Relaxed crystal structures

Rh5Sn3 (Pbam), relaxed in r2SCAN:
{"group": "Pbam", "cell": {"a": 5.601, "b": 10.955, "c": 4.169}, "sites": [["Rh", "2a", 0, 0, 0], ["Rh", "4g", 0.087, 0.261, 0], ["Rh", "4h", 0.1872, 0.6076, 0.5], ["Sn", "2c", 0, 0.5, 0], ["Sn", "4h", 0.1567, 0.8544, 0.5]]}

Co3Rh5 (Amm2), relaxed in r2SCAN:
{"group": "Amm2", "cell": {"a": 4.234, "b": 5.325, "c": 9.155}, "sites": [["Co", "2a", 0, 0, 0], ["Rh", "2a", 0, 0, 0.5035], ["Rh", "4d", 0, 0.2491, 0.2577], ["Co", "2b", 0.5, 0, 0.3372], ["Co", "2b", 0.5, 0, 0.8401], ["Rh", "4e", 0.5, 0.2471, 0.0842]]}

Co3Rh5 (P-6m2), relaxed in r2SCAN:
{"group": "P-6m2", "cell": {"a": 2.658, "c": 16.872}, "sites": [["Co", "1a", 0, 0, 0], ["Rh", "2h", "1/3", "2/3", 0.1205], ["Rh", "2g", 0, 0, 0.2562], ["Co", "2h", "1/3", "2/3", 0.3761], ["Rh", "1b", 0, 0, 0.5]]}

Co3Rh5 (R-3m), relaxed in r2SCAN:
{"group": "R-3m", "cell": {"a": 2.649, "c": 51.021}, "sites": [["Co", "3a", 0, 0, 0], ["Co", "6c", 0, 0, 0.1253], ["Rh", "6c", 0, 0, 0.2482], ["Rh", "6c", 0, 0, 0.3737], ["Rh", "3b", 0, 0, 0.5]]}

Co3Rh5 (P-6m2), no spin, relaxed in r2SCAN:
{"group": "P-6m2", "cell": {"a": 2.647, "c": 16.481}, "sites": [["Co", "1a", 0, 0, 0], ["Rh", "2h", "1/3", "2/3", 0.1217], ["Rh", "2g", 0, 0, 0.2567], ["Co", "2h", "1/3", "2/3", 0.3783], ["Rh", "1b", 0, 0, 0.5]]}

Co3Rh5 (P-4m2), relaxed in r2SCAN:
{"group": "P-4m2", "cell": {"a": 4.813, "c": 4.629}, "sites": [["Co", "1a", 0, 0, 0], ["Rh", "1d", 0, 0, 0.5], ["Co", "2g", 0, 0.5, 0.7526], ["Rh", "4k", 0.2504, 0.5, 0.2455]]}

Co3Rh5 (P63/mmc), relaxed in r2SCAN:
{"group": "P6_3/mmc", "cell": {"a": 2.648, "c": 33.7}, "sites": [["Rh", "2a", 0, 0, 0], ["Rh", "4f", "1/3", "2/3", 0.0653], ["Rh", "4f", "2/3", "1/3", 0.1319], ["Co", "4f", "1/3", "2/3", 0.1931], ["Co", "2d", "2/3", "1/3", 0.25]]}

Co3Rh5 (C2/m), relaxed in PBEsol:
{"group": "C2/m", "cell": {"a": 4.636, "b": 8.101, "c": 10.939, "beta": 99.55}, "sites": [["Rh", "4g", 0, 0.333, 0], ["Rh", "4i", 0.048, 0, 0.1132], ["Co", "4i", 0.5853, 0, 0.2075], ["Co", "8j", 0.3346, 0.2501, 0.2111], ["Rh", "4i", 0.1354, 0, 0.3618], ["Rh", "8j", 0.1556, 0.3406, 0.4075]]}

Ni3Rh5 (P-6m2), relaxed in r2SCAN:
{"group": "P-6m2", "cell": {"a": 2.66, "c": 16.818}, "sites": [["Ni", "1a", 0, 0, 0], ["Rh", "2h", "1/3", "2/3", 0.1222], ["Rh", "2g", 0, 0, 0.2552], ["Ni", "2h", "1/3", "2/3", 0.3775], ["Rh", "1b", 0, 0, 0.5]]}

Co3Rh5 (P63/mmc), relaxed in PBEsol:
{"group": "P6_3/mmc", "cell": {"a": 2.636, "c": 33.506}, "sites": [["Rh", "2a", 0, 0, 0], ["Rh", "4f", "1/3", "2/3", 0.0659], ["Co", "4e", 0, 0, 0.1269], ["Rh", "4f", "1/3", "2/3", 0.1884], ["Co", "2b", 0, 0, 0.25]]}
